Relaxed structures: P63mc GaN(11-20) on P4/nmm WO3(001)

1 cell of GaN(11-20) on 1 of WO3(001), with [1-100] along [100]; the film is strained by +2.3% and −3.8% in the plane and +1.0% along its normal. The learned potential PET-MAD placed the film on the substrate, for up to three pairs of terminations. DFT then relaxed up to 6 Å on each side of the interface, with the rest of the substrate held and the rest of the film rigid, and the same atoms of each slab alone.

The interface (24 Ga, 24 N, 36 O and 12 W atoms), relaxed in r2SCAN+rVV10:
96
Lattice="5.3025 0 0 0 5.3025 0 0 0 57.6" pbc="T T F"
O 0 2.65 7.288
W 0.006 2.653 8.973
O 1.351 1.299 9.248
O 3.949 1.298 9.25
O 1.346 4.006 9.238
O 3.942 3.998 9.238
W 2.656 0.001 9.664
O 5.3 2.655 11.296
O 2.653 5.3 11.382
W 0 2.651 13.051
O 1.326 1.326 13.307
O 3.977 1.326 13.307
O 1.326 3.977 13.307
O 3.977 3.977 13.307
W 2.651 0 13.564
O 0 2.651 15.218
O 2.651 0 15.317
W 0 2.651 16.971
O 1.326 1.326 17.227
O 3.977 1.326 17.227
O 1.326 3.977 17.227
O 3.977 3.977 17.227
W 2.651 0 17.484
O 0 2.651 19.138
O 2.651 0 19.237
W 0 2.651 20.891
O 1.326 1.326 21.148
O 3.977 1.326 21.148
O 1.326 3.977 21.148
O 3.977 3.977 21.148
W 2.651 0 21.404
O 0 2.651 23.058
O 2.651 0 23.157
W 0 2.651 24.812
O 1.326 1.326 25.068
O 3.977 1.326 25.068
O 1.326 3.977 25.068
O 3.977 3.977 25.068
W 2.647 5.301 25.347
O 0.037 2.667 26.986
O 2.625 5.292 27.105
W 5.272 2.634 28.705
O 3.974 1.341 29.039
O 1.284 1.333 29.119
O 3.978 3.952 29.063
O 1.284 3.937 29.202
W 2.618 5.282 29.324
O 2.76 0.055 31.048
N 3.705 2.629 32.466
N 0.186 5.292 32.499
Ga 3.786 0.764 32.562
Ga 0.026 3.475 32.687
Ga 1.058 0.681 34.035
Ga 2.837 3.343 34.026
N 2.851 0.001 34.086
N 1.053 2.645 34.079
N 0.212 0.008 35.687
Ga 3.708 0.69 35.68
N 3.688 2.66 35.676
Ga 0.189 3.345 35.695
N 2.858 0.005 37.288
Ga 1.057 0.689 37.28
N 1.043 2.656 37.289
Ga 2.845 3.343 37.277
N 0.206 0.007 38.886
Ga 3.706 0.69 38.886
N 3.692 2.658 38.888
Ga 0.191 3.342 38.888
N 2.857 0.007 40.493
Ga 1.054 0.69 40.493
N 1.041 2.658 40.494
Ga 2.843 3.342 40.494
N 0.206 0.007 42.099
Ga 3.706 0.69 42.099
N 3.692 2.658 42.1
Ga 0.191 3.342 42.1
N 2.857 0.007 43.706
Ga 1.054 0.69 43.706
N 1.041 2.658 43.707
Ga 2.843 3.342 43.707
N 0.206 0.007 45.312
Ga 3.706 0.69 45.312
N 3.692 2.658 45.313
Ga 0.191 3.342 45.313
N 2.866 0.013 46.921
Ga 1.062 0.696 46.895
N 1.032 2.662 46.921
Ga 2.836 3.348 46.896
N 0.208 0.004 48.523
N 3.691 2.654 48.523
Ga 3.726 0.688 48.558
Ga 0.174 3.34 48.558
Ga 1.239 0.83 49.913
Ga 2.662 3.479 49.914
N 1.023 2.641 50.137
N 2.875 5.291 50.136

The strained slab of P63mc GaN(11-20) alone (24 Ga and 24 N atoms), relaxed in r2SCAN+rVV10:
48
Lattice="5.3025 0 0 0 5.3025 0 0 0 30.72" pbc="T T F"
N 3.662 2.649 6.524
N 0.2 5.3 6.524
Ga 3.866 0.835 6.734
Ga 5.299 3.486 6.734
N 2.839 0.008 8.134
Ga 1.054 0.694 8.097
N 1.023 2.659 8.134
Ga 2.808 3.345 8.097
N 0.196 0.018 9.74
N 3.666 2.67 9.741
Ga 3.695 0.703 9.757
Ga 0.167 3.354 9.758
N 2.838 0.013 11.347
Ga 1.038 0.699 11.342
N 1.023 2.665 11.348
Ga 2.824 3.35 11.343
N 0.188 0.017 12.947
Ga 3.687 0.7 12.947
N 3.674 2.667 12.948
Ga 0.173 3.352 12.948
N 2.839 0.017 14.553
Ga 1.036 0.7 14.553
N 1.022 2.667 14.554
Ga 2.824 3.352 14.554
N 0.188 0.017 16.16
Ga 3.687 0.7 16.16
N 3.674 2.667 16.161
Ga 0.173 3.352 16.161
N 2.839 0.017 17.766
Ga 1.036 0.7 17.766
N 1.022 2.667 17.767
Ga 2.824 3.352 17.767
N 0.188 0.017 19.372
Ga 3.687 0.7 19.372
N 3.674 2.667 19.374
Ga 0.173 3.352 19.374
N 2.848 0.022 20.981
Ga 1.044 0.706 20.956
N 1.013 2.672 20.981
Ga 2.818 3.358 20.957
N 0.19 0.014 22.583
Ga 3.708 0.698 22.619
N 3.672 2.664 22.584
Ga 0.155 3.35 22.619
Ga 1.221 0.839 23.973
Ga 2.643 3.489 23.974
N 1.005 2.65 24.197
N 2.857 5.301 24.197
